Relaxed crystal structures

NbCuSi (Pnma), relaxed in r2SCAN:
{"group": "Pnma", "cell": {"a": 6.27, "b": 3.686, "c": 7.232}, "sites": [["Nb", "4c", 0.0156, 0.25, 0.6697], ["Cu", "4c", 0.1562, 0.25, 0.071], ["Si", "4c", 0.7813, 0.25, 0.1197]]}

LuNbSi (P4/nmm), relaxed in r2SCAN:
{"group": "P4/nmm", "origin": 2, "cell": {"a": 3.954, "c": 7.576}, "sites": [["Lu", "2c", 0.25, 0.25, 0.354], ["Nb", "2a", 0.75, 0.25, 0], ["Si", "2c", 0.25, 0.25, 0.7526]]}
